Relaxed point defects in Ca2HfO4 (Pbam)

Each is one defect in a periodic cell, named by the atoms that it adds and removes. Nearby atoms may have rearranged, and its site needn't be the most stable one. Unless it was free, the lattice is the bulk crystal's, which may come from another functional.

Ir in place of one Hf atom (Ca24Hf11IrO48, charge -1), loosely relaxed in r2SCAN:
84
Lattice="5.7093 0 9.7891 -5.7093 0 9.7891 5.7093 -9.8473 0" pbc="T T T"
Ir 5.709 -9.844 1.631
O 4.892 -7.894 1.631
Hf 2.853 -4.922 1.632
O 0.818 -1.949 1.631
Ca 3.256 -8.111 3.24
Ca 2.455 -1.733 3.239
O 7.022 -9.384 3.3
O 4.149 -5.354 3.264
O 1.559 -4.492 3.265
O -1.309 -0.465 3.3
Hf 5.711 -9.846 4.837
O 4.926 -7.948 4.894
O 2.08 -6.823 4.891
Hf 2.854 -4.922 4.888
O 3.629 -3.023 4.892
O 0.786 -1.897 4.895
O 7.005 -9.411 6.53
Ca 3.237 -8.079 6.519
Ca 0.388 -6.705 6.53
Ca 6.097 -6.704 6.521
O 4.149 -5.356 6.524
O 1.56 -4.489 6.525
Ca -0.388 -3.141 6.519
Ca 5.321 -3.14 6.53
Ca 2.473 -1.767 6.519
O -1.295 -0.434 6.53
Hf 5.708 -9.846 8.133
O 4.932 -7.945 8.154
O 2.083 -6.822 8.151
O 7.79 -6.822 8.159
Hf 2.854 -4.923 8.158
O -2.08 -3.022 8.158
O 3.627 -3.023 8.152
O 0.778 -1.899 8.154
O 1.312 -9.383 9.752
O 7 -9.417 9.788
Ca 3.241 -8.07 9.792
Ca 8.967 -8.112 9.811
Ca 0.387 -6.75 9.808
Ca 6.103 -6.697 9.787
O -1.561 -5.352 9.787
O 4.147 -5.354 9.786
O 1.562 -4.489 9.786
O 7.27 -4.494 9.786
Ca -0.394 -3.147 9.785
Ca 5.324 -3.095 9.809
Ca 2.468 -1.773 9.793
Ca -3.257 -1.734 9.811
O 4.399 -0.463 9.752
O -1.291 -0.427 9.788
Hf 5.71 -9.846 11.417
O 4.936 -7.945 11.42
O 2.092 -6.818 11.419
O 7.781 -6.82 11.42
Hf 2.855 -4.923 11.419
O -2.071 -3.026 11.42
O 3.616 -3.026 11.42
O 0.773 -1.901 11.42
Ca 3.241 -8.069 13.048
Ca 0.387 -6.75 13.031
Ca 5.322 -3.09 13.031
Ca 2.468 -1.772 13.048
O 6.997 -9.418 13.05
Ca 6.102 -6.693 13.053
O 4.143 -5.356 13.053
O 1.564 -4.489 13.053
Ca -0.394 -3.149 13.054
O -1.288 -0.426 13.05
Hf 5.709 -9.846 14.708
O 4.932 -7.945 14.685
O 2.082 -6.821 14.689
Hf 2.855 -4.922 14.684
O 3.626 -3.023 14.687
O 0.777 -1.899 14.685
O 7.005 -9.411 16.31
Ca 3.237 -8.078 16.321
O 4.151 -5.356 16.315
O 1.558 -4.489 16.315
Ca 2.472 -1.766 16.32
O -1.295 -0.434 16.311
O 4.925 -7.947 17.945
Hf 2.854 -4.922 17.949
O 0.784 -1.897 17.945
Hf 5.71 -9.846 18.003

Ir in place of one Hf atom (Ca24Hf11IrO48, charge +3, atomic moments summing to 1.9 μB), loosely relaxed in r2SCAN:
84
Lattice="5.7093 0 9.7891 -5.7093 0 9.7891 5.7093 -9.8473 0" pbc="T T T"
O 4.975 -8.053 1.631
Hf 2.855 -4.922 1.631
O 0.735 -1.792 1.631
Ir 0 0.001 1.631
O 6.941 -9.398 3.103
O -1.231 -0.445 3.1
O 4.143 -5.384 3.25
O 1.566 -4.461 3.25
Ca 3.21 -8.05 3.267
Ca 2.499 -1.793 3.266
O 4.922 -7.978 4.844
O 0.787 -1.868 4.844
O 2.065 -6.817 4.89
Hf 2.854 -4.922 4.891
O 3.644 -3.028 4.891
Hf 5.711 -9.846 4.968
O 6.996 -9.407 6.486
Ca 3.238 -8.045 6.522
Ca 0.378 -6.687 6.527
Ca 6.087 -6.686 6.523
O 4.138 -5.371 6.519
O 1.571 -4.474 6.519
Ca -0.378 -3.158 6.523
Ca 5.332 -3.158 6.527
Ca 2.472 -1.8 6.523
O -1.286 -0.438 6.486
O 4.932 -7.957 8.148
O 0.778 -1.888 8.148
O 2.063 -6.824 8.167
O 7.774 -6.817 8.159
Hf 2.855 -4.922 8.152
O -2.065 -3.027 8.16
O 3.647 -3.021 8.167
Hf 0 0.001 8.188
O 7.011 -9.427 9.78
Ca 8.92 -8.051 9.784
Ca 3.256 -8.034 9.798
Ca 0.392 -6.665 9.777
Ca 6.089 -6.679 9.787
O -1.566 -5.383 9.801
O 4.139 -5.373 9.786
O 1.571 -4.471 9.786
O 7.275 -4.461 9.801
Ca -0.38 -3.165 9.788
Ca 5.317 -3.177 9.778
Ca -3.211 -1.796 9.784
Ca 2.454 -1.809 9.798
O -1.302 -0.417 9.78
O 4.478 -0.445 9.947
O 1.231 -9.399 9.95
Hf 5.709 -9.846 11.419
O 4.94 -7.95 11.42
O 2.055 -6.812 11.419
O 7.796 -6.828 11.42
Hf 2.855 -4.922 11.42
O -2.086 -3.017 11.42
O 3.654 -3.033 11.42
O 0.77 -1.895 11.42
Ca 3.256 -8.035 13.042
Ca 2.454 -1.81 13.042
O 7.009 -9.428 13.06
Ca 0.393 -6.667 13.062
Ca 6.089 -6.679 13.052
O 4.138 -5.373 13.054
O 1.571 -4.471 13.054
Ca -0.38 -3.166 13.052
Ca 5.317 -3.178 13.062
O -1.3 -0.417 13.06
Hf 5.71 -9.846 14.655
O 4.931 -7.957 14.692
O 2.062 -6.824 14.673
Hf 2.855 -4.922 14.688
O 3.647 -3.02 14.673
O 0.778 -1.887 14.692
Ca 3.237 -8.046 16.318
O 4.138 -5.37 16.321
O 1.571 -4.473 16.321
Ca 2.472 -1.799 16.318
O 6.997 -9.406 16.354
O -1.288 -0.438 16.354
Hf 2.855 -4.922 17.948
Hf -0.001 0.001 17.87
O 4.923 -7.977 17.995
O 0.788 -1.867 17.996

Ir in place of one Hf atom (Ca24Hf11IrO48, charge -3), loosely relaxed in r2SCAN:
84
Lattice="5.7093 0 9.7891 -5.7093 0 9.7891 5.7093 -9.8473 0" pbc="T T T"
Ir -0.12 -0.067 1.436
O 4.897 -7.9 1.601
Hf 2.875 -4.928 1.644
O 0.819 -1.972 1.64
Ca 3.318 -8.146 3.207
O 4.173 -5.351 3.269
O 1.563 -4.512 3.278
Ca 2.48 -1.679 3.314
O -1.209 -0.498 3.302
O 7.397 -9.419 3.853
O 4.946 -7.966 4.891
O 2.111 -6.84 4.879
Hf 2.866 -4.925 4.903
O 3.64 -3.041 4.91
Hf 0.079 -0.014 4.867
O 0.795 -1.946 4.975
Ca 3.239 -8.116 6.514
Ca 0.4 -6.707 6.529
Ca 6.11 -6.738 6.537
O 4.167 -5.378 6.52
O 1.571 -4.538 6.547
Ca 5.325 -3.125 6.514
O 6.939 -9.38 6.646
Ca -0.369 -3.135 6.55
O -1.319 -0.45 6.581
Ca 2.545 -1.644 6.661
O 7.805 -6.827 8.148
O 4.891 -7.945 8.174
O 2.112 -6.855 8.154
Hf 2.872 -4.965 8.168
O 3.669 -3.1 8.175
O -2.099 -3.017 8.193
O 0.753 -1.911 8.21
Hf -0.041 -0.005 8.175
O 3.559 -0.265 8.59
O 1.238 -9.367 9.663
O 6.881 -9.312 9.826
Ca 8.956 -8.185 9.767
Ca 3.211 -8.108 9.818
Ca 0.393 -6.826 9.796
Ca 6.123 -6.776 9.799
O 4.155 -5.409 9.817
O -1.538 -5.331 9.796
O 1.579 -4.523 9.796
O 7.28 -4.535 9.797
Ca -0.399 -3.161 9.809
Ca 5.362 -3.189 9.833
Ca 2.494 -1.772 9.783
Ca -3.321 -1.693 9.826
O -1.35 -0.43 9.839
O 7.797 -6.818 11.432
Hf 2.858 -4.946 11.433
O 3.637 -3.064 11.422
O -2.074 -3.025 11.434
O 0.794 -1.905 11.406
Hf -0.007 -0.002 11.43
O 4.932 -7.939 11.453
O 2.093 -6.846 11.452
O 7.078 -9.424 12.987
Ca 0.404 -6.763 13.049
Ca 2.528 -1.749 13.024
O -1.209 -0.479 13.041
Ca 3.308 -8.018 13.118
Ca 6.139 -6.681 13.053
O 4.148 -5.366 13.078
O 1.567 -4.495 13.056
Ca -0.382 -3.107 13.059
Ca 5.346 -3.049 13.056
Hf 5.809 -9.835 14.679
O 4.996 -7.933 14.684
O 2.093 -6.776 14.739
Hf 2.861 -4.9 14.704
O 3.64 -3.004 14.7
O 0.859 -1.914 14.652
O -1.217 -0.514 16.067
O 7.025 -9.433 16.301
Ca 3.231 -8.22 16.341
O 4.175 -5.303 16.324
O 1.57 -4.467 16.341
Ca 2.455 -1.76 16.357
O 4.978 -7.884 17.89
Hf 2.873 -4.935 17.958
O 0.708 -1.909 17.961
Hf -0.191 -0.034 18.016

Ir in place of one Hf atom (Ca24Hf11IrO48, charge -2, atomic moments summing to 1 μB), loosely relaxed in r2SCAN:
84
Lattice="5.7093 0 9.7891 -5.7093 0 9.7891 5.7093 -9.8473 0" pbc="T T T"
Ir -0.063 -0.043 1.531
O 4.912 -7.984 1.59
Hf 2.87 -4.929 1.641
O 0.79 -1.897 1.64
Ca 3.296 -8.104 3.229
O 4.165 -5.366 3.261
O 1.561 -4.51 3.267
Ca 2.496 -1.673 3.334
O -1.182 -0.472 3.267
O 7.457 -9.419 3.929
O 4.953 -7.97 4.885
O 2.107 -6.837 4.876
Hf 2.862 -4.924 4.905
O 3.641 -3.042 4.912
Hf 0.108 -0.005 4.891
O 0.787 -1.948 4.965
Ca 3.241 -8.112 6.513
Ca 0.396 -6.706 6.523
Ca 6.101 -6.732 6.541
O 4.159 -5.39 6.516
O 1.568 -4.545 6.543
Ca -0.368 -3.14 6.546
Ca 5.328 -3.132 6.51
O -1.316 -0.447 6.574
O 6.944 -9.385 6.668
Ca 2.544 -1.649 6.658
O 7.799 -6.823 8.143
O 4.883 -7.948 8.177
O 2.095 -6.866 8.168
Hf 2.869 -4.975 8.162
O 3.667 -3.113 8.162
O -2.096 -3.021 8.19
O 0.742 -1.917 8.2
Hf -0.056 -0.01 8.182
O 3.655 -0.322 8.696
O 1.186 -9.404 9.734
Ca 8.935 -8.177 9.733
O 6.889 -9.33 9.82
Ca 3.204 -8.114 9.824
Ca 0.377 -6.777 9.785
Ca 6.115 -6.772 9.795
O 4.154 -5.405 9.814
O -1.539 -5.338 9.799
O 1.575 -4.516 9.791
O 7.281 -4.515 9.8
Ca -0.402 -3.169 9.809
Ca 5.348 -3.205 9.808
Ca 2.453 -1.819 9.769
Ca -3.294 -1.745 9.812
O -1.361 -0.433 9.843
O 4.933 -7.938 11.444
O 2.076 -6.838 11.445
O 7.807 -6.825 11.422
Hf 2.858 -4.938 11.43
O -2.088 -3.021 11.435
O 3.647 -3.048 11.411
O 0.788 -1.908 11.409
Hf -0.004 -0.002 11.426
O 7.088 -9.422 12.986
Ca 6.133 -6.676 13.046
O 1.568 -4.484 13.049
Ca 2.523 -1.748 13.024
O -1.202 -0.477 13.04
Ca 3.316 -8.005 13.109
Ca 0.405 -6.745 13.06
O 4.146 -5.36 13.07
Ca -0.383 -3.109 13.057
Ca 5.35 -3.079 13.064
Hf 5.803 -9.834 14.66
O 4.997 -7.928 14.676
O 2.082 -6.761 14.73
Hf 2.859 -4.889 14.698
O 3.644 -2.995 14.687
O 0.854 -1.91 14.654
O -1.223 -0.491 16.08
O 7.019 -9.43 16.303
Ca 3.219 -8.195 16.299
O 4.167 -5.308 16.319
O 1.572 -4.46 16.34
Ca 2.46 -1.764 16.35
O 4.97 -7.889 17.894
Hf 2.873 -4.935 17.951
O 0.712 -1.903 17.971
Hf -0.165 -0.026 17.952

Ir in place of one Hf atom (Ca24Hf11IrO48, atomic moments summing to 1 μB), relaxed in r2SCAN:
84
Lattice="5.7093 0 9.7891 -5.7093 0 9.7891 5.7093 -9.8473 0" pbc="T T T"
O 4.933 -7.988 1.625
Hf 2.855 -4.926 1.63
O 0.779 -1.862 1.634
Ir 0.005 0.001 1.632
Ca 3.242 -8.087 3.25
O -1.256 -0.454 3.22
O 7.015 -9.388 3.275
O 4.151 -5.37 3.254
O 1.561 -4.485 3.255
Ca 2.474 -1.746 3.259
Hf 5.733 -9.841 4.872
O 4.922 -7.959 4.884
O 2.077 -6.824 4.887
Hf 2.857 -4.925 4.889
O 3.637 -3.028 4.89
O 0.786 -1.897 4.888
O 7.007 -9.41 6.518
Ca 3.239 -8.072 6.521
Ca 0.385 -6.702 6.527
Ca 6.092 -6.702 6.523
O 4.146 -5.363 6.521
O 1.566 -4.492 6.522
Ca -0.382 -3.147 6.522
Ca 5.33 -3.147 6.526
Ca 2.472 -1.782 6.523
O -1.29 -0.436 6.509
Hf -0.004 -0.002 8.142
O 4.929 -7.951 8.153
O 2.075 -6.829 8.161
O 7.785 -6.821 8.16
Hf 2.857 -4.927 8.158
O -2.074 -3.024 8.161
O 3.634 -3.028 8.152
O 0.776 -1.899 8.153
O 1.262 -9.398 9.828
O 6.996 -9.422 9.782
Ca 3.243 -8.069 9.798
Ca 8.948 -8.104 9.79
Ca 0.388 -6.724 9.794
Ca 6.095 -6.696 9.786
O -1.559 -5.365 9.794
O 4.146 -5.36 9.786
O 1.565 -4.49 9.786
O 7.27 -4.481 9.794
Ca -0.384 -3.155 9.787
Ca 5.316 -3.113 9.79
Ca -3.24 -1.762 9.799
Ca 2.467 -1.782 9.791
O 4.41 -0.462 9.778
O -1.298 -0.428 9.785
O 4.938 -7.949 11.419
O 2.08 -6.819 11.418
O 7.794 -6.83 11.417
Hf 2.857 -4.924 11.42
O -2.083 -3.022 11.421
O 3.633 -3.029 11.42
O 0.775 -1.901 11.419
Hf 0.001 -0.001 11.418
Ca 3.247 -8.065 13.047
Ca 0.396 -6.736 13.048
Ca 5.324 -3.122 13.046
Ca 2.47 -1.78 13.04
O 7.011 -9.423 13.052
Ca 6.095 -6.694 13.05
O 4.147 -5.36 13.052
O 1.566 -4.488 13.052
Ca -0.384 -3.154 13.052
O -1.284 -0.427 13.055
O 4.936 -7.95 14.686
O 2.079 -6.82 14.686
Hf 2.857 -4.921 14.68
O 3.637 -3.02 14.677
O 0.783 -1.898 14.684
Hf 0.007 0.001 14.695
O 7.002 -9.412 16.329
Ca 3.241 -8.066 16.316
O 4.147 -5.358 16.316
O 1.566 -4.488 16.316
Ca 2.473 -1.777 16.316
O -1.294 -0.438 16.32
Hf 2.856 -4.923 17.949
O 4.928 -7.952 17.952
O 0.791 -1.891 17.953
Hf -0.02 -0.009 17.966

Ir in place of one Hf atom (Ca64Hf31IrO128, charge +1, atomic moments summing to 1.9 μB), relaxed in r2SCAN:
224
Lattice="11.4187 -9.8473 0 11.4187 9.8473 0 0 -9.8473 13.0522" pbc="T T T"
O 9.859 -5.392 0.013
O 15.559 -5.368 0.002
O 7.273 -4.498 0.004
Ca 16.743 -3.151 -0.001
Ca 5.33 -3.149 0
Ca 11.042 -3.149 0.002
Ca 8.183 -1.778 0.002
Ca 13.893 -1.773 -0.001
Ca 19.588 -1.787 0.01
O 4.407 -0.424 -0.001
O 10.127 -0.439 0
O 15.84 -0.437 0.002
O 6.997 0.437 0.002
O 12.71 0.439 0
O 18.43 0.424 -0.001
Ca 3.249 1.788 0.01
Ca 8.944 1.773 -0.001
Ca 14.654 1.778 0.002
Ca 11.796 3.149 0.002
Ca 17.507 3.149 0.001
Ca 6.094 3.151 -0.001
O 15.565 4.498 0.004
O 7.278 5.368 0.002
O 12.978 5.392 0.013
O 21.581 -0.45 0.059
O 1.256 0.449 0.058
Ir 11.419 -9.847 1.632
O 10.683 -8.061 1.631
O 7.807 -6.842 1.631
O 13.479 -6.818 1.632
Hf 8.562 -4.925 1.632
Hf 14.27 -4.921 1.632
O 3.612 -3.005 1.632
O 9.348 -3.036 1.631
O 15.052 -3.029 1.631
O 6.485 -1.897 1.632
O 12.203 -1.896 1.632
O 17.908 -1.902 1.632
O 0.736 -1.786 1.632
Hf 5.712 0.004 1.632
Hf 11.419 0 1.632
Hf 17.125 -0.004 1.632
O 4.93 1.902 1.632
O 10.634 1.896 1.631
O 16.352 1.897 1.631
O 7.785 3.029 1.632
O 13.489 3.036 1.632
Hf 8.567 4.921 1.631
Hf 14.275 4.925 1.631
O 9.358 6.818 1.631
O 10.163 -10.297 3.204
O 12.675 -9.398 3.204
O 12.978 5.392 3.25
Ca 8.929 -8.082 3.271
Ca 14.668 -8.06 3.253
Ca 6.088 -6.698 3.263
Ca 11.821 -6.699 3.276
Ca 17.513 -6.696 3.264
O 9.859 -5.392 3.25
O 15.559 -5.368 3.261
O 4.146 -5.349 3.259
O 7.273 -4.498 3.259
O 12.977 -4.496 3.267
O 18.697 -4.479 3.261
Ca 16.743 -3.151 3.263
Ca 5.33 -3.149 3.263
Ca 11.042 -3.149 3.261
Ca 2.49 -1.765 3.271
Ca 8.183 -1.778 3.261
Ca 13.893 -1.773 3.264
Ca 19.588 -1.788 3.253
O 4.407 -0.424 3.264
O 10.127 -0.439 3.263
O 15.84 -0.437 3.261
O 6.997 0.437 3.261
O 12.71 0.439 3.263
O 18.43 0.424 3.264
Ca 8.944 1.773 3.264
Ca 14.654 1.778 3.261
Ca 11.796 3.149 3.261
O 9.86 4.496 3.267
Ca 11.017 6.699 3.275
O 12.207 -11.733 4.875
Hf 11.419 -9.847 4.918
O 10.63 -7.962 4.874
O 16.346 -7.948 4.894
O 7.784 -6.83 4.889
O 13.486 -6.832 4.891
O 19.202 -6.814 4.894
Hf 2.852 -4.916 4.892
Hf 8.567 -4.931 4.892
Hf 14.274 -4.926 4.897
Hf 19.982 -4.921 4.897
O 3.635 -3.017 4.889
O 9.35 -3.038 4.887
O 15.054 -3.033 4.894
O 20.77 -3.015 4.891
O 6.49 -1.896 4.89
O 12.203 -1.895 4.896
O 17.91 -1.9 4.894
Hf 5.709 0.003 4.896
Hf 11.419 0 4.887
Hf 17.128 -0.003 4.896
O 10.634 1.895 4.896
O 16.347 1.896 4.889
O 13.487 3.038 4.887
Ca 11.037 -12.995 6.53
Ca 8.175 -11.63 6.531
Ca 13.897 -11.627 6.53
O 10.129 -10.287 6.504
O 15.835 -10.281 6.526
O 7.003 -9.414 6.526
O 12.708 -9.408 6.504
Ca 8.94 -8.068 6.53
Ca 14.663 -8.065 6.531
Ca 6.089 -6.699 6.524
Ca 11.8 -6.699 6.53
Ca 17.51 -6.699 6.528
O 4.141 -5.357 6.518
O 9.854 -5.369 6.522
O 15.561 -5.366 6.528
O 21.275 -5.355 6.526
O 1.564 -4.478 6.522
O 7.277 -4.49 6.518
O 12.981 -4.492 6.526
O 18.695 -4.482 6.528
Ca 5.33 -3.149 6.524
Ca 11.039 -3.149 6.523
Ca 16.746 -3.148 6.528
Ca 8.182 -1.78 6.521
Ca 13.894 -1.777 6.526
O 10.131 -0.439 6.532
O 15.838 -0.438 6.524
O 6.999 0.438 6.524
O 12.706 0.439 6.532
Ca 8.943 1.777 6.526
Ca 14.655 1.779 6.521
Ca 11.798 3.15 6.523
Hf 11.419 0 8.145
O 9.349 -12.874 8.161
O 6.491 -11.744 8.163
O 12.202 -11.739 8.152
Hf 5.709 -9.847 8.158
Hf 11.419 -9.847 8.17
Hf 17.128 -9.847 8.158
O 4.928 -7.95 8.152
O 10.635 -7.956 8.152
O 16.346 -7.95 8.163
O 2.069 -6.82 8.154
O 7.782 -6.818 8.157
O 13.488 -6.82 8.161
O 19.201 -6.819 8.158
Hf 2.854 -4.924 8.156
Hf 8.564 -4.923 8.156
Hf 14.273 -4.924 8.159
Hf 19.983 -4.923 8.159
O 3.637 -3.029 8.157
O 9.35 -3.027 8.154
O 15.055 -3.029 8.158
O 6.491 -1.897 8.152
O 12.202 -1.892 8.163
O 10.635 1.892 8.163
Ca 11.8 -16.547 9.785
O 9.854 -15.216 9.794
O 12.98 -14.34 9.789
Ca 11.039 -12.997 9.792
Ca 8.182 -11.627 9.794
Ca 13.894 -11.624 9.79
O 4.416 -10.281 9.789
O 10.131 -10.286 9.783
O 15.838 -10.285 9.791
O 6.999 -9.409 9.791
O 12.706 -9.409 9.783
O 18.421 -9.414 9.789
Ca 3.244 -8.065 9.784
Ca 8.943 -8.07 9.79
Ca 14.655 -8.068 9.794
Ca 20.359 -8.068 9.785
Ca 6.092 -6.699 9.787
Ca 11.798 -6.698 9.792
Ca 17.508 -6.699 9.792
O 4.142 -5.366 9.788
O 9.857 -5.355 9.789
O 15.56 -5.357 9.797
O 7.276 -4.482 9.788
O 12.983 -4.478 9.794
O 18.696 -4.49 9.797
Ca 5.327 -3.148 9.787
Ca 11.037 -3.148 9.785
Ca 16.748 -3.149 9.791
Ca 8.175 -1.782 9.784
Ca 13.897 -1.78 9.785
O 10.129 -0.439 9.811
O 12.708 0.439 9.811
O 13.486 -16.68 11.425
Hf 8.567 -14.779 11.423
Hf 14.274 -14.773 11.418
O 9.35 -12.885 11.428
O 15.054 -12.881 11.421
O 6.49 -11.743 11.426
O 12.203 -11.742 11.419
O 17.91 -11.747 11.421
Hf 17.128 -9.851 11.419
Hf 5.709 -9.844 11.419
Hf 11.419 -9.847 11.428
O 10.634 -7.953 11.419
O 16.347 -7.951 11.426
O 22.049 -7.962 11.441
O 4.927 -7.948 11.421
O 7.784 -6.814 11.421
O 13.487 -6.809 11.428
O 19.203 -6.83 11.426
Hf 8.563 -4.921 11.418
Hf 14.271 -4.916 11.423
O 9.351 -3.015 11.425
O 15.054 -3.017 11.426
O 12.207 -1.885 11.441
Hf 11.419 0 11.397
Ca 11.82 -16.546 13.04
O 12.977 -14.343 13.048
Ca 2.49 -11.612 13.044
Ca 20.347 -8.083 13.044
O 9.86 -5.351 13.048
Ca 11.017 -3.148 13.039

Ir in place of one Hf atom (Ca64Hf31IrO128, charge +2, atomic moments summing to 2.8 μB), loosely relaxed in r2SCAN:
224
Lattice="11.4187 -9.8473 0 11.4187 9.8473 0 0 -9.8473 13.0522" pbc="T T T"
O 9.854 -5.39 0.015
O 15.553 -5.376 0.003
O 7.271 -4.491 0.003
Ca 5.336 -3.152 0
Ca 11.039 -3.144 0.002
Ca 8.18 -1.771 0.001
Ca 13.895 -1.774 -0.001
Ca 19.572 -1.812 0.011
O 4.391 -0.411 -0.001
O 15.846 -0.439 0.003
O 6.991 0.44 0.003
O 18.447 0.411 -0.001
Ca 3.265 1.812 0.012
Ca 8.943 1.774 -0.001
Ca 14.657 1.771 0.001
Ca 11.798 3.144 0.002
Ca 6.1 3.157 -0.001
Ca 17.501 3.152 0.001
O 15.566 4.491 0.002
O 7.285 5.375 0.003
O 12.983 5.39 0.014
O 21.605 -0.448 0.153
O 1.232 0.448 0.153
Ir 11.419 -9.847 1.632
O 10.678 -8.049 1.631
O 7.798 -6.834 1.632
O 13.471 -6.82 1.632
Hf 8.558 -4.916 1.632
Hf 14.265 -4.92 1.632
O 3.62 -3.014 1.631
O 9.345 -3.03 1.632
O 15.049 -3.034 1.631
O 6.482 -1.891 1.632
O 12.203 -1.894 1.632
O 17.904 -1.912 1.631
O 0.741 -1.799 1.632
Hf 5.705 0.007 1.632
Hf 11.419 0 1.632
Hf 17.133 -0.007 1.631
O 4.933 1.912 1.632
O 10.634 1.893 1.631
O 16.356 1.891 1.631
O 7.788 3.033 1.632
O 13.492 3.029 1.631
Hf 8.572 4.92 1.631
Hf 14.28 4.916 1.631
O 9.366 6.82 1.631
O 10.186 -10.295 3.11
O 12.651 -9.399 3.11
O 9.854 -5.39 3.249
O 12.983 5.39 3.248
Ca 8.912 -8.054 3.267
Ca 14.684 -8.035 3.251
Ca 6.083 -6.696 3.263
Ca 11.815 -6.673 3.273
Ca 17.519 -6.69 3.265
O 4.147 -5.356 3.26
O 15.553 -5.376 3.26
O 7.271 -4.491 3.26
O 12.973 -4.495 3.267
O 18.703 -4.472 3.26
Ca 5.336 -3.152 3.262
Ca 16.737 -3.157 3.263
Ca 11.039 -3.144 3.261
Ca 2.507 -1.793 3.266
Ca 8.18 -1.771 3.262
Ca 13.895 -1.774 3.263
Ca 19.572 -1.812 3.251
O 4.391 -0.411 3.264
O 10.13 -0.438 3.266
O 15.847 -0.44 3.26
O 6.991 0.439 3.26
O 12.708 0.438 3.266
O 18.447 0.411 3.263
Ca 8.943 1.774 3.264
Ca 14.657 1.771 3.262
Ca 11.798 3.144 3.261
O 9.864 4.495 3.267
Ca 11.023 6.673 3.272
O 12.208 -11.714 4.848
O 10.629 -7.98 4.848
O 16.348 -7.941 4.893
O 7.781 -6.826 4.889
O 13.478 -6.839 4.884
O 19.205 -6.808 4.894
Hf 2.855 -4.922 4.893
Hf 8.564 -4.925 4.893
Hf 14.271 -4.928 4.898
Hf 19.986 -4.919 4.898
O 3.638 -3.022 4.888
O 9.349 -3.034 4.887
O 15.051 -3.039 4.893
O 20.778 -3.008 4.884
O 6.487 -1.892 4.889
O 12.204 -1.892 4.898
O 17.908 -1.907 4.892
Hf 5.703 0.005 4.897
Hf 11.419 0 4.88
Hf 17.135 -0.005 4.897
O 10.634 1.892 4.897
O 16.351 1.892 4.888
O 13.489 3.033 4.887
Hf 11.419 -9.847 4.968
Ca 11.038 -12.999 6.528
Ca 8.168 -11.637 6.529
Ca 13.905 -11.637 6.526
O 10.133 -10.289 6.485
O 15.829 -10.276 6.528
O 7.009 -9.418 6.528
O 12.704 -9.405 6.485
Ca 8.932 -8.058 6.527
Ca 14.669 -8.057 6.529
Ca 6.087 -6.699 6.525
Ca 11.799 -6.695 6.528
Ca 17.512 -6.696 6.528
O 4.141 -5.361 6.519
O 9.855 -5.371 6.519
O 15.556 -5.371 6.526
O 21.279 -5.35 6.527
O 1.564 -4.477 6.519
O 7.278 -4.487 6.519
O 12.977 -4.497 6.527
O 18.7 -4.476 6.527
Ca 16.744 -3.151 6.527
Ca 5.332 -3.149 6.524
Ca 11.04 -3.149 6.522
Ca 8.177 -1.782 6.522
Ca 13.898 -1.78 6.525
O 10.128 -0.44 6.537
O 15.84 -0.438 6.521
O 6.998 0.438 6.521
O 12.709 0.439 6.537
Ca 8.94 1.78 6.525
Ca 14.66 1.781 6.522
Ca 11.798 3.149 6.522
O 12.204 -11.734 8.143
O 10.633 -7.96 8.143
Hf 11.419 0 8.112
O 9.354 -12.872 8.158
O 6.49 -11.745 8.161
Hf 5.709 -9.847 8.158
Hf 11.419 -9.847 8.203
Hf 17.128 -9.847 8.158
O 4.929 -7.949 8.154
O 16.348 -7.949 8.161
O 2.065 -6.823 8.157
O 7.783 -6.816 8.157
O 13.483 -6.823 8.158
O 19.202 -6.816 8.158
Hf 2.853 -4.926 8.155
Hf 8.565 -4.921 8.155
Hf 14.272 -4.926 8.16
Hf 19.984 -4.921 8.16
O 3.636 -3.031 8.157
O 9.354 -3.025 8.157
O 15.055 -3.031 8.158
O 6.49 -1.898 8.154
O 12.204 -1.887 8.172
O 10.633 1.887 8.172
Ca 11.799 -16.543 9.788
O 9.855 -15.218 9.796
O 12.977 -14.344 9.788
Ca 11.039 -12.997 9.793
Ca 8.177 -11.629 9.794
Ca 13.898 -11.627 9.79
O 4.41 -10.276 9.787
O 10.128 -10.287 9.778
O 15.84 -10.285 9.794
O 6.997 -9.409 9.794
O 12.709 -9.408 9.778
O 18.427 -9.418 9.787
Ca 3.251 -8.057 9.786
Ca 8.94 -8.067 9.79
Ca 14.66 -8.066 9.793
Ca 20.351 -8.058 9.789
Ca 6.093 -6.696 9.788
Ca 11.798 -6.698 9.793
Ca 17.506 -6.699 9.791
O 4.137 -5.371 9.788
O 9.86 -5.351 9.788
O 15.559 -5.361 9.796
O 7.281 -4.477 9.789
O 12.983 -4.477 9.796
O 18.697 -4.486 9.796
Ca 5.325 -3.152 9.787
Ca 11.038 -3.152 9.787
Ca 16.751 -3.148 9.79
Ca 8.168 -1.791 9.786
Ca 13.905 -1.79 9.789
O 10.134 -0.442 9.83
O 12.704 0.441 9.83
Hf 11.419 0 11.347
O 13.478 -16.687 11.431
Hf 8.564 -14.773 11.422
Hf 14.27 -14.776 11.417
O 9.348 -12.881 11.428
O 15.051 -12.886 11.422
O 17.908 -11.754 11.422
O 6.487 -11.739 11.427
O 12.203 -11.74 11.418
Hf 17.134 -9.852 11.418
Hf 5.703 -9.842 11.418
Hf 11.419 -9.848 11.435
O 10.634 -7.956 11.417
O 16.351 -7.955 11.427
O 4.93 -7.941 11.423
O 7.786 -6.808 11.422
O 13.489 -6.814 11.428
O 19.199 -6.826 11.427
Hf 8.567 -4.919 11.417
Hf 14.273 -4.922 11.422
O 9.359 -3.008 11.432
O 15.057 -3.022 11.426
O 22.048 -7.98 11.467
O 12.208 -1.867 11.467
Ca 11.815 -16.52 13.043
O 12.973 -14.343 13.048
Ca 2.507 -11.641 13.048
O 10.13 -10.286 13.049
O 12.707 -9.409 13.049
Ca 20.331 -8.054 13.049
O 9.864 -5.352 13.048
Ca 11.023 -3.174 13.042
Ca 16.737 -13.005 13.05
